Relaxed structures from a DFT study of the gas-phase protolysis WH2Cp2 + HCOOH → WH(HCOO)Cp2 + H2

They can include metastable forms and fragments. Learned potentials proposed many of the starting structures.

A free molecule (11 C, 12 H, 2 O and 1 W atoms, singlet), relaxed in ωB97X-D3(BJ):
26
pbc="F F F"
W 0.283 -0.047 -0.124
C -0.221 0.737 1.976
H -1.232 0.997 2.281
C 0.41 -0.558 2.034
H -0.029 -1.451 2.469
C 1.749 -0.447 1.522
H 2.51 -1.223 1.496
C 1.943 0.937 1.182
H 2.849 1.37 0.764
C 0.754 1.637 1.479
H 0.576 2.685 1.247
C 0.148 -1.295 -2.089
H 0.824 -1.155 -2.929
C 0.388 -2.13 -0.944
H 1.232 -2.803 -0.81
C -0.766 -2.005 -0.096
H -0.953 -2.576 0.809
C -1.689 -1.074 -0.699
H -2.654 -0.754 -0.314
C -1.114 -0.682 -1.933
H -1.525 0.072 -2.602
H 1.664 0.213 -1.061
O -0.199 1.766 -1.092
C -1.324 2.392 -0.896
H -1.381 3.327 -1.503
O -2.243 2.068 -0.165
